Relaxed structures: Fm-3m TiC(100) on Imma BaAg2(121)

6 cells of TiC(100) on 1 of BaAg2(121), with [01-1] along [1-11]; the film is strained by +4.0% and −2.8% in the plane and +0.0% along its normal. The learned potential PET-MAD placed the film on the substrate, for up to three pairs of terminations. DFT then relaxed up to 6 Å on each side of the interface, with the rest of the substrate held and the rest of the film rigid, and the same atoms of each slab alone.

The interface (16 Ag, 8 Ba, 36 C and 36 Ti atoms), relaxed in r2SCAN+rVV10:
96
Lattice="6.2887 0 0 2.6811 9.0197 0 0 0 35.84" pbc="T T F"
Ag 3.943 6.734 6.575
Ba 2.362 3.676 6.748
Ag 5.41 2.125 7.026
Ba 7.13 7.909 6.96
Ag 1.324 0.433 7.257
Ag 5.478 4.783 7.823
Ag 3.428 1.31 9.029
Ag 7.446 5.629 9.643
Ba 4.28 7.283 9.826
Ag 3.486 3.997 10.002
Ba 6.572 2.323 10.054
Ag 7.4 8.304 10.627
Ag 5.33 4.71 12.08
Ag 0.401 0.083 12.562
Ba 3.541 1.852 12.724
Ba 2.112 5.679 12.897
Ag 5.397 7.433 12.877
Ag 6.658 2.666 13.892
Ag 7.454 8.396 14.475
Ba 5.178 5.053 15.629
Ba 1.725 0.149 15.709
Ag 4.952 1.598 16.14
Ag 2.014 3.69 16.119
Ag 8.22 6.606 16.325
C 2.038 0.923 18.442
C 5.202 0.929 18.424
C 1.887 3.936 18.442
C 5.035 3.96 18.43
C 4.887 6.946 18.377
Ti 3.533 2.439 18.542
C 8.022 6.951 18.528
Ti 6.684 2.439 18.565
Ti 3.388 5.444 18.606
Ti 6.532 5.443 18.636
Ti 3.224 8.445 18.643
Ti 6.392 8.439 18.591
C 3.541 2.437 20.621
C 6.683 2.439 20.627
C 3.39 5.442 20.645
C 6.373 8.453 20.636
Ti 2.053 0.937 20.678
Ti 5.183 0.948 20.681
Ti 1.896 3.93 20.684
Ti 5.031 3.937 20.682
C 6.528 5.443 20.654
Ti 4.883 6.949 20.704
Ti 8.026 6.946 20.698
C 3.235 8.449 20.655
C 2.045 0.938 22.802
C 5.189 0.937 22.796
Ti 3.541 2.438 22.821
Ti 6.686 2.438 22.82
C 1.892 3.94 22.798
C 5.036 3.939 22.802
Ti 3.385 5.443 22.826
Ti 6.531 5.442 22.826
C 4.883 6.948 22.8
C 8.026 6.949 22.811
Ti 3.23 8.455 22.825
Ti 6.379 8.453 22.823
Ti 2.045 0.938 24.967
Ti 5.189 0.938 24.967
C 3.542 2.436 24.976
C 6.686 2.436 24.976
Ti 1.891 3.944 24.967
Ti 5.035 3.944 24.967
C 3.387 5.443 24.976
C 6.532 5.443 24.976
Ti 4.88 6.951 24.967
Ti 8.025 6.951 24.967
C 3.233 8.449 24.976
C 6.377 8.449 24.976
C 2.045 0.934 27.126
C 5.19 0.934 27.126
Ti 3.541 2.439 27.108
Ti 6.685 2.439 27.108
C 1.891 3.941 27.126
C 5.035 3.941 27.126
Ti 3.386 5.446 27.108
Ti 6.531 5.446 27.108
C 4.881 6.947 27.126
C 8.025 6.947 27.126
Ti 3.232 8.452 27.108
Ti 6.376 8.452 27.108
Ti 2.046 0.935 29.194
Ti 5.19 0.935 29.194
Ti 1.891 3.942 29.194
Ti 5.036 3.942 29.194
Ti 4.881 6.949 29.194
Ti 8.026 6.949 29.194
C 3.541 2.438 29.294
C 6.686 2.438 29.294
C 3.387 5.444 29.294
C 6.531 5.444 29.294
C 3.232 8.451 29.294
C 6.377 8.451 29.294

The slab of Imma BaAg2(121) alone (16 Ag and 8 Ba atoms), relaxed in r2SCAN+rVV10:
24
Lattice="6.2887 0 0 2.6811 9.0197 0 0 0 23.04" pbc="T T F"
Ag 3.943 6.734 6.771
Ba 2.362 3.676 6.944
Ag 5.41 2.125 7.222
Ba 7.13 7.909 7.156
Ag 1.324 0.433 7.452
Ag 5.478 4.783 8.018
Ag 3.428 1.31 9.224
Ag 7.446 5.629 9.838
Ba 4.28 7.283 10.022
Ba 6.572 2.323 10.249
Ag 3.486 3.997 10.197
Ag 7.4 8.304 10.823
Ag 5.291 4.746 12.319
Ba 3.485 1.693 12.831
Ag 0.265 0.043 12.918
Ba 2.121 5.777 13.051
Ag 5.249 7.416 13.327
Ag 6.635 2.734 13.867
Ag 7.262 8.252 15.082
Ag 2.438 3.584 15.638
Ag 4.66 1.893 15.842
Ba 5.592 5.132 15.937
Ba 1.419 0.353 16.105
Ag 2.489 6.299 16.332

The strained slab of Fm-3m TiC(100) alone (36 C and 36 Ti atoms), relaxed in r2SCAN+rVV10:
72
Lattice="6.2887 0 0 2.6811 9.0197 0 0 0 24" pbc="T T F"
C 2.044 0.943 6.588
C 5.189 0.942 6.588
C 1.89 3.949 6.588
C 5.034 3.949 6.588
C 4.88 6.956 6.588
C 8.024 6.956 6.587
Ti 3.541 2.444 6.687
Ti 6.686 2.445 6.687
Ti 3.387 5.451 6.687
Ti 6.531 5.451 6.687
Ti 3.232 8.458 6.687
Ti 6.377 8.458 6.687
Ti 2.045 0.942 8.784
Ti 5.19 0.942 8.784
C 3.541 2.445 8.755
C 6.685 2.445 8.755
Ti 1.891 3.949 8.784
Ti 5.035 3.949 8.784
C 3.386 5.451 8.755
C 6.531 5.451 8.755
Ti 4.881 6.955 8.784
Ti 8.025 6.955 8.784
C 3.232 8.458 8.755
C 6.376 8.458 8.756
C 2.046 0.941 10.912
C 5.19 0.941 10.912
Ti 3.54 2.445 10.928
Ti 6.685 2.445 10.928
C 1.891 3.948 10.912
C 5.035 3.948 10.912
Ti 3.386 5.452 10.927
Ti 6.531 5.452 10.928
C 4.881 6.955 10.912
C 8.025 6.955 10.912
Ti 3.232 8.458 10.928
Ti 6.376 8.458 10.928
Ti 2.045 0.944 13.076
Ti 5.189 0.944 13.076
C 3.542 2.442 13.084
C 6.686 2.442 13.084
Ti 1.89 3.95 13.076
Ti 5.035 3.95 13.076
C 3.387 5.449 13.084
C 6.532 5.449 13.084
Ti 4.88 6.957 13.076
Ti 8.025 6.957 13.076
C 3.233 8.455 13.084
C 6.377 8.455 13.084
C 2.045 0.94 15.234
C 5.189 0.94 15.234
Ti 3.541 2.445 15.217
Ti 6.685 2.445 15.217
C 1.891 3.947 15.234
C 5.035 3.947 15.234
Ti 3.386 5.452 15.217
Ti 6.531 5.452 15.217
C 4.88 6.954 15.234
C 8.025 6.954 15.234
Ti 3.232 8.458 15.217
Ti 6.376 8.458 15.217
Ti 2.046 0.941 17.303
Ti 5.19 0.941 17.303
Ti 1.891 3.948 17.303
Ti 5.036 3.948 17.303
Ti 4.881 6.955 17.303
Ti 8.026 6.955 17.303
C 3.541 2.444 17.402
C 6.685 2.444 17.402
C 3.386 5.45 17.402
C 6.531 5.45 17.402
C 3.232 8.457 17.402
C 6.377 8.457 17.402
